Relaxed structures from a DFT study of these cases:
- the reaction Mg(acnac)* + Hacnac(g) → Mg(acnac)2* + H* (on O) (acnac = 4-iminopent-2-en-2-olate) at a top Mg atom (originally bonded to 5 O) on bare MgO(100)
- the reaction Mg(acnac)2* + 2 H* (on O) → Mg vacancy holding 2 H + Mg(acnac)2(g) (acnac = 4-iminopent-2-en-2-olate) at a top Mg atom (originally bonded to 5 O) on bare MgO(100)
- the reaction Mg* + 2 Hacnac(g) → Mg vacancy holding 2 H + Mg(acnac)2(g) (acnac = 4-iminopent-2-en-2-olate) at a top Mg atom (originally bonded to 5 O) on bare MgO(100)
- the etch reaction MgO(s) + 2 Hacnac(g) → Mg(acnac)2(g) + H2O(g) (acnac = 4-iminopent-2-en-2-olate) of bulk MgO (Fm-3m)
- a top Mg atom (originally bonded to 5 O) carrying 1 acnac (the surface has 1 H on its O atoms; acnac = 4-iminopent-2-en-2-olate) on bare MgO(100)
- a top Mg atom (originally bonded to 5 O) carrying 2 acnac (the surface has 2 H on its O atoms; acnac = 4-iminopent-2-en-2-olate) on bare MgO(100)

They can include metastable forms and reference structures, such as a clean host or a free molecule. Learned potentials proposed many of the starting structures, and made any amorphous part.

A slab (C10H18Mg48N2O50), relaxed in r2SCAN+rVV10 with the first 32 atoms held:
128
Lattice="11.8655 0 0 0 11.8655 0 0 0 25" pbc="T T F"
O 1.464 1.476 6
O 4.431 1.476 6
O 7.397 1.476 6
O 10.364 1.476 6
Mg 2.948 2.96 6.04
Mg 5.915 2.96 6.04
Mg 8.881 2.96 6.04
Mg 11.847 2.96 6.04
O 1.464 4.442 6
O 4.431 4.442 6
O 7.397 4.442 6
O 10.364 4.442 6
Mg 2.948 5.926 6.04
Mg 5.915 5.926 6.04
Mg 8.881 5.926 6.04
Mg 11.847 5.926 6.04
O 1.464 7.408 6
O 4.431 7.408 6
O 7.397 7.408 6
O 10.364 7.408 6
Mg 2.948 8.892 6.04
Mg 5.915 8.892 6.04
Mg 8.881 8.892 6.04
Mg 11.847 8.892 6.04
O 1.464 10.375 6
O 4.431 10.375 6
O 7.397 10.375 6
O 10.364 10.375 6
Mg 2.948 11.859 6.04
Mg 5.915 11.859 6.04
Mg 8.881 11.859 6.04
Mg 11.847 11.859 6.04
Mg 1.464 1.457 8.097
Mg 10.352 1.46 8.115
O 2.942 2.975 8.131
O 5.917 2.986 8.05
O 11.855 2.966 8.107
Mg 1.477 4.432 8.11
Mg 4.467 4.399 8.094
Mg 7.368 4.394 8.111
Mg 10.362 4.436 8.117
O 2.965 5.913 8.143
O 5.919 5.928 8.143
O 8.87 5.92 8.146
O 11.856 5.928 8.118
Mg 1.464 7.41 8.105
Mg 4.427 7.417 8.108
Mg 7.407 7.423 8.107
Mg 10.37 7.415 8.108
O 2.943 8.875 8.115
O 5.914 8.887 8.123
O 8.886 8.887 8.119
O 11.847 8.882 8.114
Mg 1.46 10.37 8.101
Mg 4.435 10.399 8.124
Mg 7.39 10.414 8.145
Mg 10.357 10.382 8.114
O 2.923 11.835 8.096
O 11.846 11.841 8.103
O 8.881 11.856 8.139
O 5.916 0.006 8.162
Mg 4.471 1.513 8.178
Mg 7.356 1.52 8.228
O 8.878 2.974 8.169
O 4.269 1.411 10.2
O 1.416 1.451 10.222
O 10.426 1.456 10.18
Mg 2.883 2.839 10.197
Mg 0.003 2.936 10.167
O 10.399 4.465 10.222
Mg 11.864 5.923 10.18
Mg 2.894 5.958 10.197
Mg 8.96 5.986 10.203
Mg 5.924 6.054 10.164
O 1.46 7.404 10.242
O 7.414 7.42 10.249
O 10.383 7.418 10.249
Mg 2.944 8.895 10.182
Mg 8.878 8.909 10.185
Mg 11.851 8.894 10.186
Mg 5.917 8.95 10.195
O 4.406 10.339 10.226
O 1.452 10.354 10.235
O 10.38 10.351 10.247
Mg 2.908 11.827 10.165
Mg 11.843 11.852 10.182
Mg 5.827 0.085 10.314
Mg 9.025 2.903 10.276
O 1.493 4.431 10.257
O 4.445 4.511 10.297
O 7.443 4.578 10.322
O 4.418 7.393 10.256
O 7.401 10.357 10.257
Mg 8.914 11.824 10.267
O 7.514 1.444 10.355
H 4.935 3.711 10.55
H 6.986 3.915 10.857
Mg 7.362 1.612 12.31
H 3.719 10.875 12.418
O 9.031 2.772 12.481
H 11.013 4.365 12.535
O 5.695 0.527 12.56
N 8.63 0.009 12.803
H 8.262 10.925 12.792
H 10.651 10.03 12.928
H 2.49 0.188 13.007
C 4.541 0.897 12.978
N 6.293 3.276 12.958
C 10.125 2.528 13.115
H 6.758 4.168 13.103
C 3.509 11.677 13.13
H 4.73 5.437 13.194
C 9.822 0.063 13.361
C 4.19 2.193 13.355
C 5.039 3.318 13.359
C 10.982 3.724 13.42
C 10.539 1.27 13.533
H 3.176 2.338 13.707
H 0.124 3.454 13.735
C 10.475 10.651 13.813
C 4.474 4.618 13.872
H 11.493 1.21 14.041
H 3.391 4.582 13.982
H 3.586 11.25 14.135
H 10.508 4.302 14.219
H 11.424 10.82 14.318
H 9.809 10.098 14.479
H 4.909 4.851 14.848

A slab (C10H18Mg48N2O50), relaxed in r2SCAN+rVV10 with the first 32 atoms held:
128
Lattice="11.8655 0 0 0 11.8655 0 0 0 25" pbc="T T F"
O 1.464 1.476 6
O 4.431 1.476 6
O 7.397 1.476 6
O 10.364 1.476 6
Mg 2.948 2.96 6.04
Mg 5.915 2.96 6.04
Mg 8.881 2.96 6.04
Mg 11.847 2.96 6.04
O 1.464 4.442 6
O 4.431 4.442 6
O 7.397 4.442 6
O 10.364 4.442 6
Mg 2.948 5.926 6.04
Mg 5.915 5.926 6.04
Mg 8.881 5.926 6.04
Mg 11.847 5.926 6.04
O 1.464 7.408 6
O 4.431 7.408 6
O 7.397 7.408 6
O 10.364 7.408 6
Mg 2.948 8.892 6.04
Mg 5.915 8.892 6.04
Mg 8.881 8.892 6.04
Mg 11.847 8.892 6.04
O 1.464 10.375 6
O 4.431 10.375 6
O 7.397 10.375 6
O 10.364 10.375 6
Mg 2.948 11.859 6.04
Mg 5.915 11.859 6.04
Mg 8.881 11.859 6.04
Mg 11.847 11.859 6.04
O 5.917 2.984 8.046
O 5.914 0.002 8.15
Mg 1.465 1.46 8.1
Mg 10.351 1.464 8.12
O 2.94 2.973 8.127
O 11.854 2.966 8.108
Mg 1.477 4.431 8.112
Mg 4.466 4.399 8.091
Mg 7.364 4.391 8.117
Mg 10.361 4.436 8.123
O 2.966 5.915 8.139
O 5.926 5.926 8.146
O 11.857 5.928 8.119
Mg 1.465 7.41 8.106
Mg 4.428 7.415 8.108
Mg 7.409 7.422 8.108
Mg 10.371 7.415 8.11
O 2.946 8.878 8.119
O 5.912 8.889 8.122
O 8.887 8.888 8.119
O 11.849 8.883 8.115
Mg 1.46 10.371 8.102
Mg 4.431 10.396 8.121
Mg 7.394 10.412 8.14
Mg 10.359 10.383 8.114
O 2.924 11.832 8.096
O 11.846 11.843 8.105
O 8.882 11.855 8.136
Mg 4.464 1.517 8.165
Mg 7.359 1.521 8.218
O 8.872 2.978 8.175
O 8.868 5.917 8.152
Mg 5.83 0.102 10.247
O 4.277 1.403 10.183
O 1.421 1.453 10.226
O 10.42 1.462 10.186
Mg 2.902 2.842 10.202
Mg 0 2.937 10.173
O 10.403 4.464 10.227
Mg 0.002 5.921 10.182
Mg 2.901 5.955 10.194
Mg 8.962 5.993 10.215
Mg 5.932 6.053 10.167
O 1.465 7.405 10.243
O 7.412 7.437 10.242
O 10.386 7.421 10.25
Mg 2.946 8.895 10.188
Mg 5.92 8.946 10.187
Mg 8.88 8.91 10.183
Mg 11.853 8.895 10.188
O 4.412 10.343 10.248
O 1.455 10.357 10.24
O 10.381 10.352 10.246
Mg 2.913 11.828 10.166
Mg 11.844 11.856 10.183
O 7.502 1.415 10.336
Mg 8.994 2.91 10.286
O 1.501 4.432 10.259
O 4.452 4.493 10.26
O 4.421 7.391 10.255
O 7.396 10.359 10.265
Mg 8.919 11.827 10.269
O 7.462 4.6 10.393
H 5.005 3.721 10.467
H 7.094 4.141 11.167
Mg 7.325 1.575 12.283
O 8.947 2.783 12.476
H 10.968 4.402 12.543
O 6.21 3.196 12.696
H 8.39 10.906 12.734
N 8.692 0.013 12.76
N 5.658 0.395 12.756
H 4.927 5.411 12.841
H 5.665 11.242 12.779
H 3.539 10.782 12.862
H 10.72 10.095 12.986
H 2.39 0.257 13.088
C 4.466 0.842 13.108
C 5.011 3.283 13.126
C 10.028 2.606 13.151
C 4.144 2.206 13.285
C 9.855 0.128 13.368
C 3.361 11.722 13.389
C 10.808 3.848 13.473
C 4.536 4.657 13.526
C 10.495 1.371 13.582
H 3.139 2.423 13.628
H 3.449 4.729 13.563
C 10.553 10.75 13.847
H 11.758 3.64 13.964
H 11.428 1.358 14.129
H 10.2 4.487 14.119
H 11.51 10.961 14.321
H 4.929 4.891 14.52
H 3.308 11.513 14.461
H 9.92 10.21 14.556

A slab (C10H18Mg48N2O50), relaxed in r2SCAN+rVV10 with the first 32 atoms held:
128
Lattice="11.8655 0 0 0 11.8655 0 0 0 25" pbc="T T F"
O 1.464 1.476 6
O 4.431 1.476 6
O 7.397 1.476 6
O 10.364 1.476 6
Mg 2.948 2.96 6.04
Mg 5.915 2.96 6.04
Mg 8.881 2.96 6.04
Mg 11.847 2.96 6.04
O 1.464 4.442 6
O 4.431 4.442 6
O 7.397 4.442 6
O 10.364 4.442 6
Mg 2.948 5.926 6.04
Mg 5.915 5.926 6.04
Mg 8.881 5.926 6.04
Mg 11.847 5.926 6.04
O 1.464 7.408 6
O 4.431 7.408 6
O 7.397 7.408 6
O 10.364 7.408 6
Mg 2.948 8.892 6.04
Mg 5.915 8.892 6.04
Mg 8.881 8.892 6.04
Mg 11.847 8.892 6.04
O 1.464 10.375 6
O 4.431 10.375 6
O 7.397 10.375 6
O 10.364 10.375 6
Mg 2.948 11.859 6.04
Mg 5.915 11.859 6.04
Mg 8.881 11.859 6.04
Mg 11.847 11.859 6.04
O 5.915 2.979 8.046
Mg 1.48 1.471 8.126
Mg 10.358 1.473 8.114
O 11.847 2.961 8.122
Mg 1.477 4.432 8.129
Mg 4.478 4.402 8.118
Mg 7.353 4.41 8.134
Mg 10.358 4.442 8.123
O 2.961 5.912 8.141
O 8.879 5.924 8.135
O 11.85 5.929 8.122
Mg 1.457 7.416 8.104
Mg 4.432 7.402 8.121
Mg 7.4 7.406 8.119
Mg 10.371 7.42 8.105
O 2.935 8.882 8.105
O 5.916 8.883 8.106
O 8.89 8.895 8.111
O 11.846 8.896 8.115
Mg 1.463 10.383 8.11
Mg 4.417 10.379 8.098
Mg 7.404 10.381 8.098
Mg 10.364 10.384 8.113
O 2.934 11.848 8.113
O 5.923 11.836 8.113
O 8.88 11.863 8.127
O 11.842 11.859 8.119
Mg 4.471 1.504 8.151
Mg 7.34 1.515 8.177
O 2.961 2.978 8.162
O 8.871 2.969 8.154
O 5.911 5.914 8.185
O 4.405 1.375 10.162
O 1.447 1.47 10.242
O 10.372 1.474 10.246
Mg 8.905 2.907 10.205
Mg 11.851 2.96 10.195
Mg 11.85 5.923 10.197
Mg 2.871 5.993 10.184
Mg 8.963 6.011 10.193
O 1.448 7.425 10.238
O 4.401 7.441 10.23
O 10.387 7.432 10.239
O 7.426 7.459 10.221
Mg 2.94 8.907 10.169
Mg 5.915 8.901 10.162
Mg 8.883 8.916 10.185
Mg 11.846 8.906 10.193
O 4.419 10.326 10.203
O 1.455 10.369 10.241
O 7.401 10.356 10.233
O 10.362 10.381 10.244
Mg 5.894 11.749 10.167
Mg 2.942 11.832 10.226
Mg 8.876 11.852 10.196
Mg 11.847 11.862 10.195
O 7.412 1.434 10.304
Mg 2.943 2.887 10.269
O 1.463 4.45 10.257
O 10.374 4.448 10.252
O 7.525 4.594 10.298
Mg 5.944 6.055 10.328
O 4.345 4.539 10.383
H 7.211 4.282 11.182
H 4.534 4.475 11.333
Mg 5.764 2.15 11.388
O 3.916 2.664 12.425
H 4.951 6.912 12.406
N 5.764 0.359 12.536
O 6.763 3.457 12.46
N 5.574 6.11 12.514
H 6.574 11.621 12.662
H 1.473 3.141 12.821
C 3.143 1.808 12.97
C 4.692 11.676 13.067
C 3.432 0.451 13.168
H 3.916 9.695 13.291
H 5.688 9.783 13.345
H 1.058 1.549 13.521
C 1.816 2.329 13.465
C 4.765 10.286 13.639
H 2.646 11.73 13.631
C 7.02 3.727 13.695
C 5.865 5.949 13.775
H 8.653 2.38 13.936
C 6.661 4.898 14.32
H 4.62 7.613 14.37
H 7.103 1.751 14.466
C 7.73 2.646 14.459
H 1.958 2.746 14.467
H 4.716 10.315 14.731
C 5.341 6.922 14.804
H 6.169 7.501 15.223
H 6.903 4.981 15.372
H 7.964 2.936 15.481
H 4.871 6.393 15.635

A slab (C10H18Mg48N2O50), relaxed in r2SCAN+rVV10 with the first 32 atoms held:
128
Lattice="11.8655 0 0 0 11.8655 0 0 0 25" pbc="T T F"
O 1.464 1.476 6
O 4.431 1.476 6
O 7.397 1.476 6
O 10.364 1.476 6
Mg 2.948 2.96 6.04
Mg 5.915 2.96 6.04
Mg 8.881 2.96 6.04
Mg 11.847 2.96 6.04
O 1.464 4.442 6
O 4.431 4.442 6
O 7.397 4.442 6
O 10.364 4.442 6
Mg 2.948 5.926 6.04
Mg 5.915 5.926 6.04
Mg 8.881 5.926 6.04
Mg 11.847 5.926 6.04
O 1.464 7.408 6
O 4.431 7.408 6
O 7.397 7.408 6
O 10.364 7.408 6
Mg 2.948 8.892 6.04
Mg 5.915 8.892 6.04
Mg 8.881 8.892 6.04
Mg 11.847 8.892 6.04
O 1.464 10.375 6
O 4.431 10.375 6
O 7.397 10.375 6
O 10.364 10.375 6
Mg 2.948 11.859 6.04
Mg 5.915 11.859 6.04
Mg 8.881 11.859 6.04
Mg 11.847 11.859 6.04
O 5.914 2.979 8.046
O 8.879 -0.001 8.128
Mg 1.48 1.471 8.126
Mg 4.47 1.505 8.15
Mg 10.359 1.472 8.113
O 11.847 2.961 8.122
Mg 1.478 4.433 8.13
Mg 4.479 4.403 8.116
Mg 7.352 4.412 8.134
Mg 10.359 4.443 8.122
O 2.963 5.911 8.144
O 8.88 5.924 8.134
O 11.851 5.929 8.122
Mg 1.458 7.416 8.105
Mg 4.432 7.401 8.121
Mg 7.401 7.405 8.119
Mg 10.371 7.419 8.105
O 2.935 8.882 8.105
O 5.916 8.884 8.105
O 8.891 8.896 8.11
O 11.846 8.896 8.115
Mg 1.463 10.383 8.11
Mg 4.417 10.379 8.099
Mg 7.404 10.381 8.098
Mg 10.363 10.383 8.113
O 2.933 11.847 8.112
O 5.924 11.837 8.114
O 11.841 11.858 8.119
Mg 7.339 1.515 8.178
O 2.962 2.98 8.164
O 8.871 2.968 8.151
O 5.909 5.915 8.185
O 4.401 1.371 10.156
O 1.445 1.468 10.24
O 10.37 1.474 10.247
Mg 8.908 2.908 10.195
Mg 11.851 2.96 10.194
Mg 11.851 5.923 10.197
Mg 2.875 5.994 10.191
Mg 8.963 6.011 10.196
O 1.449 7.424 10.239
O 4.402 7.443 10.229
O 10.387 7.432 10.239
O 7.429 7.46 10.218
Mg 2.941 8.906 10.17
Mg 5.915 8.901 10.159
Mg 8.884 8.916 10.184
Mg 11.847 8.906 10.193
O 4.419 10.325 10.202
O 1.454 10.368 10.24
O 7.4 10.356 10.234
O 10.362 10.381 10.245
Mg 5.893 11.747 10.167
Mg 2.94 11.829 10.226
Mg 8.875 11.852 10.198
Mg 11.846 11.861 10.194
O 7.41 1.438 10.315
Mg 2.939 2.888 10.275
O 1.464 4.449 10.257
O 10.375 4.448 10.251
O 7.531 4.59 10.285
Mg 5.941 6.063 10.337
O 4.353 4.546 10.409
H 7.173 4.26 11.144
Mg 5.737 2.14 11.392
H 4.539 4.47 11.359
O 3.851 2.637 12.409
O 6.65 3.507 12.434
N 5.744 0.361 12.541
N 5.667 6.19 12.532
H 5.041 6.996 12.487
H 6.56 11.633 12.677
H 1.414 3.097 12.821
C 3.089 1.769 12.947
C 3.4 0.415 13.143
C 4.671 11.662 13.054
H 5.631 9.744 13.222
C 1.751 2.263 13.439
H 3.866 9.702 13.426
H 0.998 1.476 13.452
H 8.729 2.345 13.578
C 7.173 3.805 13.574
C 4.771 10.277 13.632
H 2.62 11.68 13.595
C 6.166 6.083 13.732
C 7.944 2.706 14.249
C 7.021 5.031 14.178
H 7.272 1.862 14.428
H 1.872 2.64 14.459
H 4.933 7.657 14.539
H 4.887 10.327 14.719
C 5.855 7.128 14.777
H 6.666 7.861 14.814
H 8.392 3.022 15.19
H 7.462 5.151 15.16
H 5.768 6.689 15.771

A slab (C10H18Mg48N2O50), relaxed in r2SCAN+rVV10 with the first 32 atoms held:
128
Lattice="11.8655 0 0 0 11.8655 0 0 0 25" pbc="T T F"
O 1.464 1.476 6
O 4.431 1.476 6
O 7.397 1.476 6
O 10.364 1.476 6
Mg 2.948 2.96 6.04
Mg 5.915 2.96 6.04
Mg 8.881 2.96 6.04
Mg 11.847 2.96 6.04
O 1.464 4.442 6
O 4.431 4.442 6
O 7.397 4.442 6
O 10.364 4.442 6
Mg 2.948 5.926 6.04
Mg 5.915 5.926 6.04
Mg 8.881 5.926 6.04
Mg 11.847 5.926 6.04
O 1.464 7.408 6
O 4.431 7.408 6
O 7.397 7.408 6
O 10.364 7.408 6
Mg 2.948 8.892 6.04
Mg 5.915 8.892 6.04
Mg 8.881 8.892 6.04
Mg 11.847 8.892 6.04
O 1.464 10.375 6
O 4.431 10.375 6
O 7.397 10.375 6
O 10.364 10.375 6
Mg 2.948 11.859 6.04
Mg 5.915 11.859 6.04
Mg 8.881 11.859 6.04
Mg 11.847 11.859 6.04
O 2.964 0.007 8.137
Mg 1.477 1.486 8.121
Mg 4.466 1.524 8.099
Mg 10.364 1.464 8.101
O 5.908 2.959 8.055
O 8.88 2.952 8.132
O 11.841 2.954 8.111
Mg 7.345 4.403 8.108
Mg 10.35 4.436 8.113
Mg 1.472 4.451 8.119
O 2.94 5.937 8.14
O 8.868 5.911 8.136
O 11.831 5.933 8.114
Mg 1.463 7.408 8.116
Mg 4.422 7.401 8.124
Mg 7.391 7.396 8.122
Mg 10.364 7.406 8.104
O 2.943 8.908 8.117
O 5.915 8.898 8.117
O 8.889 8.883 8.111
O 11.847 8.893 8.115
Mg 1.466 10.376 8.104
Mg 4.439 10.389 8.116
Mg 7.41 10.374 8.102
Mg 10.369 10.37 8.102
O 8.898 11.841 8.112
O 5.919 11.86 8.135
O 11.857 11.851 8.112
Mg 7.364 1.511 8.177
O 2.952 2.961 8.167
Mg 4.463 4.413 8.218
O 5.909 5.926 8.17
O 1.469 1.456 10.23
O 10.409 1.458 10.236
Mg 8.91 2.866 10.188
Mg 11.826 2.968 10.174
O 10.333 4.432 10.24
O 1.396 4.458 10.194
O 7.466 4.465 10.232
Mg 11.832 5.917 10.188
Mg 8.927 5.957 10.196
O 1.437 7.437 10.246
O 7.421 7.412 10.224
O 10.368 7.409 10.246
O 4.41 7.481 10.235
Mg 2.948 8.911 10.18
Mg 5.914 8.911 10.185
Mg 8.888 8.888 10.176
Mg 11.845 8.893 10.185
O 7.416 10.332 10.236
O 1.464 10.374 10.244
O 10.379 10.361 10.237
Mg 2.913 11.823 10.192
Mg 6.016 11.831 10.189
Mg 8.92 11.821 10.186
Mg 11.852 11.853 10.177
O 4.425 1.437 10.27
O 7.506 1.369 10.281
Mg 2.843 3.009 10.294
O 4.343 4.536 10.349
Mg 2.879 5.977 10.259
Mg 5.875 6.038 10.299
O 4.44 10.418 10.251
H 5.082 2.115 10.489
H 6.823 3.865 10.637
Mg 4.463 4.436 12.308
H 0.948 1.476 12.544
O 2.905 3.155 12.496
O 5.964 5.781 12.463
H 7.801 7.59 12.557
H 8.126 1.505 12.807
N 3.08 5.941 12.777
H 3.381 6.913 12.775
H 5.625 2.039 12.881
N 5.843 3.03 12.941
H 0.905 7.611 12.95
C 1.806 3.311 13.149
C 7.053 5.702 13.155
C 7.051 3.22 13.409
C 1.91 5.795 13.365
C 1.056 2.051 13.469
C 7.714 7.009 13.48
C 1.296 4.536 13.56
C 7.614 4.513 13.591
C 7.903 2.028 13.745
C 1.174 7.02 13.832
H 0.082 2.238 13.918
H 8.687 6.886 13.951
H 0.35 4.526 14.085
H 8.562 4.571 14.108
H 1.657 1.445 14.152
H 8.836 2.302 14.233
H 7.062 7.573 14.153
H 7.356 1.332 14.384
H 0.269 6.781 14.388
H 1.823 7.639 14.455

A slab (C10H18Mg48N2O50), relaxed in r2SCAN+rVV10 with the first 32 atoms held:
128
Lattice="11.8655 0 0 0 11.8655 0 0 0 25" pbc="T T F"
O 1.464 1.476 6
O 4.431 1.476 6
O 7.397 1.476 6
O 10.364 1.476 6
Mg 2.948 2.96 6.04
Mg 5.915 2.96 6.04
Mg 8.881 2.96 6.04
Mg 11.847 2.96 6.04
O 1.464 4.442 6
O 4.431 4.442 6
O 7.397 4.442 6
O 10.364 4.442 6
Mg 2.948 5.926 6.04
Mg 5.915 5.926 6.04
Mg 8.881 5.926 6.04
Mg 11.847 5.926 6.04
O 1.464 7.408 6
O 4.431 7.408 6
O 7.397 7.408 6
O 10.364 7.408 6
Mg 2.948 8.892 6.04
Mg 5.915 8.892 6.04
Mg 8.881 8.892 6.04
Mg 11.847 8.892 6.04
O 1.464 10.375 6
O 4.431 10.375 6
O 7.397 10.375 6
O 10.364 10.375 6
Mg 2.948 11.859 6.04
Mg 5.915 11.859 6.04
Mg 8.881 11.859 6.04
Mg 11.847 11.859 6.04
O 2.963 0.009 8.139
Mg 1.478 1.481 8.121
Mg 4.471 1.526 8.101
Mg 10.364 1.462 8.102
O 5.911 2.965 8.051
O 8.88 2.955 8.136
O 11.842 2.958 8.115
Mg 7.348 4.401 8.104
Mg 10.35 4.434 8.115
Mg 1.472 4.457 8.123
O 2.937 5.933 8.143
O 8.865 5.909 8.138
O 11.83 5.929 8.118
Mg 1.466 7.409 8.117
Mg 4.419 7.403 8.121
Mg 7.388 7.398 8.123
Mg 10.365 7.408 8.104
O 2.943 8.911 8.112
O 5.92 8.896 8.115
O 8.887 8.878 8.115
O 11.845 8.894 8.113
Mg 1.469 10.379 8.106
Mg 4.44 10.39 8.115
Mg 7.409 10.372 8.102
Mg 10.369 10.37 8.103
O 8.901 11.838 8.11
O 5.92 11.857 8.131
O 11.858 11.852 8.113
Mg 7.362 1.509 8.176
O 2.946 2.966 8.162
Mg 4.457 4.415 8.21
O 5.913 5.92 8.167
O 4.407 1.437 10.225
O 1.469 1.462 10.236
O 10.411 1.456 10.236
Mg 8.908 2.852 10.195
Mg 11.828 2.96 10.171
O 1.393 4.457 10.237
Mg 11.833 5.926 10.188
Mg 8.925 5.959 10.183
O 1.434 7.442 10.23
O 7.416 7.395 10.246
O 10.365 7.409 10.245
O 4.419 7.478 10.196
Mg 2.956 8.915 10.176
Mg 5.908 8.907 10.191
Mg 8.884 8.885 10.182
Mg 11.845 8.897 10.182
O 7.415 10.327 10.235
O 1.466 10.375 10.246
O 4.442 10.412 10.246
O 10.379 10.36 10.237
Mg 2.92 11.822 10.212
Mg 6.011 11.826 10.184
Mg 8.919 11.817 10.184
Mg 11.856 11.853 10.181
O 7.506 1.364 10.26
Mg 2.856 3.007 10.261
O 10.326 4.433 10.25
O 4.334 4.53 10.349
O 7.446 4.454 10.279
Mg 2.886 6 10.3
Mg 5.854 6.019 10.271
H 5.043 2.07 10.588
H 6.804 3.795 10.582
Mg 4.444 4.401 12.311
H 7.116 0.798 12.608
H 1.876 3.535 12.645
O 3.244 6.034 12.576
H 1.644 8.017 12.552
N 2.811 3.133 12.659
H 6.973 5.364 12.679
N 6.026 5.734 12.662
O 5.573 2.834 12.794
H 0.808 1.356 12.858
H 7.915 7.651 12.953
C 3.494 7.159 13.134
C 5.291 1.67 13.221
C 2.818 1.943 13.243
C 5.964 6.894 13.296
C 2.303 8.03 13.425
C 6.464 0.769 13.489
C 3.991 1.197 13.451
C 4.765 7.602 13.498
C 1.51 1.356 13.697
H 2.58 9.052 13.682
H 6.172 11.61 13.719
C 7.242 7.503 13.803
H 3.888 0.205 13.87
H 4.832 8.563 13.991
H 1.616 0.34 14.072
H 7.046 1.173 14.322
H 1.741 7.596 14.257
H 7.084 8.457 14.301
H 1.082 1.977 14.489
H 7.733 6.818 14.499

A slab (C10H18Mg48N2O50), relaxed in r2SCAN+rVV10 with the first 32 atoms held:
128
Lattice="11.8655 0 0 0 11.8655 0 0 0 25" pbc="T T F"
O 1.464 1.476 6
O 4.431 1.476 6
O 7.397 1.476 6
O 10.364 1.476 6
Mg 2.948 2.96 6.04
Mg 5.915 2.96 6.04
Mg 8.881 2.96 6.04
Mg 11.847 2.96 6.04
O 1.464 4.442 6
O 4.431 4.442 6
O 7.397 4.442 6
O 10.364 4.442 6
Mg 2.948 5.926 6.04
Mg 5.915 5.926 6.04
Mg 8.881 5.926 6.04
Mg 11.847 5.926 6.04
O 1.464 7.408 6
O 4.431 7.408 6
O 7.397 7.408 6
O 10.364 7.408 6
Mg 2.948 8.892 6.04
Mg 5.915 8.892 6.04
Mg 8.881 8.892 6.04
Mg 11.847 8.892 6.04
O 1.464 10.375 6
O 4.431 10.375 6
O 7.397 10.375 6
O 10.364 10.375 6
Mg 2.948 11.859 6.04
Mg 5.915 11.859 6.04
Mg 8.881 11.859 6.04
Mg 11.847 11.859 6.04
O 2.96 0.008 8.139
Mg 1.479 1.483 8.116
Mg 4.483 1.515 8.111
Mg 10.356 1.47 8.119
O 2.948 2.966 8.133
O 5.921 2.959 8.054
O 11.853 2.964 8.113
Mg 7.363 4.397 8.094
Mg 10.351 4.432 8.122
Mg 1.463 4.454 8.103
O 2.93 5.943 8.114
O 5.909 5.926 8.131
O 8.866 5.912 8.135
O 11.836 5.933 8.114
Mg 1.46 7.414 8.105
Mg 4.418 7.41 8.102
Mg 7.39 7.395 8.114
Mg 10.364 7.408 8.104
O 2.939 8.901 8.112
O 5.914 8.885 8.116
O 8.887 8.875 8.114
O 11.847 8.891 8.117
Mg 1.466 10.378 8.106
Mg 4.437 10.388 8.122
Mg 7.407 10.38 8.121
Mg 10.367 10.375 8.114
O 8.889 11.847 8.137
O 11.862 11.852 8.115
Mg 7.364 1.505 8.215
O 8.875 2.958 8.166
Mg 4.466 4.408 8.177
O 5.919 11.856 8.167
Mg 11.86 0 10.185
O 4.359 1.445 10.236
O 1.493 1.487 10.248
O 10.426 1.462 10.198
Mg 11.862 2.951 10.181
Mg 2.92 3.056 10.185
O 1.419 4.459 10.238
O 10.355 4.461 10.233
Mg 11.842 5.93 10.179
Mg 2.911 5.961 10.191
Mg 5.814 5.955 10.184
Mg 8.912 5.96 10.191
O 1.45 7.423 10.24
O 7.39 7.366 10.249
O 10.363 7.409 10.245
O 4.413 7.452 10.237
Mg 2.941 8.896 10.177
Mg 5.918 8.871 10.183
Mg 8.882 8.873 10.177
Mg 11.848 8.893 10.191
O 7.425 10.301 10.224
O 4.409 10.368 10.224
O 10.389 10.35 10.244
Mg 2.904 11.825 10.206
Mg 8.948 11.81 10.245
O 7.481 1.377 10.347
Mg 8.974 2.912 10.298
O 7.393 4.481 10.252
O 4.328 4.55 10.28
O 1.46 10.375 10.25
Mg 5.96 11.735 10.292
H 6.731 3.797 10.437
H 4.992 2.029 10.675
Mg 7.324 1.492 12.301
O 5.932 0.033 12.45
O 8.803 2.854 12.493
H 10.691 4.648 12.603
H 4.231 9.932 12.603
H 5.835 3.784 12.679
N 8.798 0.069 12.81
N 5.761 2.783 12.833
H 8.57 10.943 12.798
C 4.856 0.006 13.167
C 9.898 2.777 13.175
H 2.598 3.297 13.224
H 3.891 4.512 13.219
C 9.975 0.289 13.348
C 4.585 2.476 13.317
H 10.452 10.055 13.423
H 11.862 11.129 13.448
C 10.531 4.089 13.53
C 4.349 10.507 13.527
C 4.179 1.136 13.583
C 10.496 1.591 13.565
C 3.581 3.552 13.631
C 10.835 11.004 13.798
H 3.249 1 14.119
H 11.442 1.659 14.088
H 11.469 3.977 14.07
H 9.83 4.668 14.136
H 5.104 9.997 14.131
H 3.41 10.534 14.076
H 3.459 3.646 14.714
H 10.871 10.966 14.89

A molecule (C10H16MgN2O2), relaxed in r2SCAN+rVV10:
31
C10H16MgN2O2
Mg 0.085 -0.004 -0.008
O 1.171 -0.169 1.578
C 1.213 0.606 2.593
C 2.196 0.218 3.664
C 0.434 1.748 2.762
C -0.525 2.249 1.852
C -1.236 3.51 2.27
N -0.816 1.684 0.699
H 1.97 -0.793 4.007
H 2.188 0.899 4.512
H 3.198 0.187 3.232
H 0.575 2.313 3.674
H -0.516 4.304 2.47
H -1.932 3.852 1.505
H -1.79 3.341 3.196
H -1.527 2.215 0.208
O 0.876 0.079 -1.765
C 0.661 -0.683 -2.768
C 1.46 -0.371 -4.003
C -0.237 -1.748 -2.786
C -1.051 -2.176 -1.712
C -1.917 -3.38 -1.976
N -1.075 -1.6 -0.528
H 2.524 -0.432 -3.763
H 1.237 -1.04 -4.832
H 1.264 0.66 -4.304
H -0.318 -2.31 -3.707
H -1.292 -4.268 -2.091
H -2.621 -3.555 -1.163
H -2.475 -3.259 -2.906
H -1.725 -2.074 0.089
